Relaxed crystal structures

Ag4(PO4)I (P21/m), relaxed in r2SCAN:
{"group": "P2_1/m", "cell": {"a": 9.27, "b": 6.829, "c": 11.069, "beta": 108.19}, "sites": [["Ag", "2e", 0.1162, 0.25, 0.1889], ["Ag", "2e", 0.1833, 0.25, 0.7208], ["Ag", "4f", 0.1388, 0.037, 0.4213], ["Ag", "4f", 0.2002, 0.0233, 0.9572], ["Ag", "4f", 0.4954, 0.0371, 0.7189], ["P", "2e", 0.8057, 0.25, 0.2994], ["P", "2e", 0.8592, 0.25, 0.8246], ["O", "2e", -0.0031, 0.25, 0.9474], ["O", "2e", 0.6328, 0.25, 0.2723], ["O", "2e", 0.8491, 0.25, 0.1742], ["O", "2e", 0.9123, 0.25, 0.7048], ["O", "4f", 0.1244, 0.564, 0.6238], ["O", "4f", 0.2369, 0.5627, 0.1759], ["I", "2e", 0.4001, 0.25, 0.4718], ["I", "2e", 0.4459, 0.25, 0.9319]]}

Ag2O (Pn-3m), relaxed in r2SCAN:
{"group": "Pn-3m", "origin": 2, "cell": {"a": 4.757}, "sites": [["Ag", "4b", 0, 0, 0], ["O", "2a", 0.25, 0.25, 0.25]]}

AgP2 (P21/c), relaxed in r2SCAN:
{"group": "P2_1/c", "cell": {"a": 6.212, "b": 5.083, "c": 7.845, "beta": 113.35}, "sites": [["Ag", "4e", 0.1423, 0.4508, 0.4019], ["P", "4e", 0.276, 0.7701, 0.6999], ["P", "4e", 0.4114, 0.094, 0.5844]]}

AgI (F-43m), relaxed in r2SCAN:
{"group": "F-43m", "cell": {"a": 6.576}, "sites": [["Ag", "4a", 0, 0, 0], ["I", "4c", 0.25, 0.25, 0.25]]}

Ag3P16I3 (Pmn21), relaxed in r2SCAN:
{"group": "Pmn2_1", "cell": {"a": 13.202, "b": 18.739, "c": 4.55}, "sites": [["Ag", "2a", 0, 0.499, 0.25], ["Ag", "4b", 0.3307, 0.4969, 0.3003], ["I", "2a", 0, 0.4033, 0.7539], ["I", "4b", 0.3333, 0.4003, 0.7991], ["P", "2a", 0, 0.2026, 0.1197], ["P", "4b", 0.2499, 0.2026, 0.1188], ["P", "2a", 0, 0.7972, 0.6179], ["P", "4b", 0.1251, 0.2029, 0.4421], ["P", "4b", 0.3751, 0.2025, 0.4409], ["P", "2a", 0, 0.0905, 0.9424], ["P", "4b", 0.25, 0.0904, 0.9417], ["P", "2a", 0, 0.9094, 0.4412], ["P", "4b", 0.1249, 0.0907, 0.619], ["P", "4b", 0.375, 0.0904, 0.6182]]}

AgP8I (Pc), relaxed in r2SCAN:
{"group": "Pn", "cell": {"a": 6.586, "b": 17.724, "c": 4.578, "beta": 90}, "sites": [["Ag", "2a", 0.184, 0.4797, 0.2], ["I", "2a", 0.0036, 0.4213, 0.6995], ["P", "2a", -0.0132, 0.2148, 0.2404], ["P", "2a", 0.4867, 0.2145, 0.2402], ["P", "2a", 0.237, 0.2138, 0.5614], ["P", "2a", 0.7365, 0.214, 0.5614], ["P", "2a", -0.0133, 0.0963, 1.0616], ["P", "2a", 0.4868, 0.0962, 1.0609], ["P", "2a", 0.2365, 0.0955, 0.7397], ["P", "2a", 0.737, 0.0957, 0.7395]]}

AgP2 (P21/c), relaxed in r2SCAN:
{"group": "P2_1/c", "cell": {"a": 6.014, "b": 5.136, "c": 7.846, "beta": 102.97}, "sites": [["Ag", "4e", 0.1652, 0.4645, 0.4043], ["P", "4e", 0.2763, 0.7828, 0.1944], ["P", "4e", 0.4192, 0.0986, 0.3735]]}

AgP8I (Pm), relaxed in r2SCAN:
{"group": "Pm", "cell": {"a": 4.598, "b": 6.594, "c": 9.518, "beta": 97.18}, "sites": [["Ag", "1a", 0.738, 0, 0.33], ["I", "1a", 0.2921, 0, 0.4928], ["P", "1a", -0.1246, 0, 0.0904], ["P", "1b", -0.135, 0.5, 0.0917], ["P", "2c", 0.1906, 0.2536, 0.0935], ["P", "1a", 0.6282, 0, 0.8702], ["P", "1b", 0.6274, 0.5, 0.8699], ["P", "2c", 0.3071, 0.2502, 0.8709]]}

AgP6I (P-1), relaxed in r2SCAN:
{"group": "P-1", "cell": {"a": 4.585, "b": 9.889, "c": 9.677, "alpha": 81.44, "beta": 79.52, "gamma": 89.73}, "sites": [["Ag", "2i", 0.8007, 0.9485, 0.3645], ["I", "2i", 0.2603, 0.8072, 0.4984], ["P", "2i", 0.0586, 0.9834, 0.1105], ["P", "2i", 0.0444, 0.3188, 0.1099], ["P", "2i", 0.0457, 0.6506, 0.1138], ["P", "2i", 0.3684, 0.1522, 0.1164], ["P", "2i", 0.3672, 0.4833, 0.1117], ["P", "2i", 0.3757, 0.8146, 0.1072]]}

AgP8I (P21/m), relaxed in r2SCAN:
{"group": "P2_1/m", "cell": {"a": 4.556, "b": 13.198, "c": 24.239, "beta": 90}, "sites": [["Ag", "2e", 0.324, 0.25, 0.4953], ["Ag", "4f", 0.19, 0.5914, 0.4999], ["I", "2e", 0.8261, 0.25, 0.4191], ["I", "4f", 0.6945, 0.5824, 0.4265], ["P", "4f", 0.0885, 0, 0.0434], ["P", "2e", 0.0885, 0.25, 0.0434], ["P", "2e", 0.9115, 0.25, 0.9566], ["P", "4f", 0.4116, 0.125, 0.0434], ["P", "4f", 0.4115, 0.625, 0.0434], ["P", "4f", 0.9113, 0.125, 0.1835], ["P", "4f", 0.9125, 0.6251, 0.1839], ["P", "4f", 0.5891, -0.0002, 0.1836], ["P", "2e", 0.5883, 0.25, 0.1835], ["P", "2e", 0.4105, 0.25, 0.816], ["P", "4f", 0.0885, 0.1249, 0.2702], ["P", "4f", 0.0901, 0.6249, 0.2705], ["P", "4f", 0.4119, 0.0002, 0.2702], ["P", "2e", 0.4105, 0.25, 0.2701], ["P", "2e", 0.5875, 0.25, 0.7293]]}

AgP8I (P-1), relaxed in r2SCAN:
{"group": "P-1", "cell": {"a": 4.595, "b": 13.181, "c": 9.684, "alpha": 81.37, "beta": 79.61, "gamma": 89.78}, "sites": [["Ag", "2i", 0.7996, 0.9613, 0.3629], ["I", "2i", 0.2594, 0.8563, 0.498], ["P", "2i", 0.0594, 0.9875, 0.1103], ["P", "2i", 0.046, 0.2391, 0.1098], ["P", "2i", 0.0481, 0.4879, 0.1111], ["P", "2i", 0.0457, 0.7377, 0.1134], ["P", "2i", 0.3689, 0.1141, 0.1163], ["P", "2i", 0.3678, 0.3626, 0.1119], ["P", "2i", 0.3673, 0.6126, 0.1107], ["P", "2i", 0.3752, 0.8607, 0.107]]}
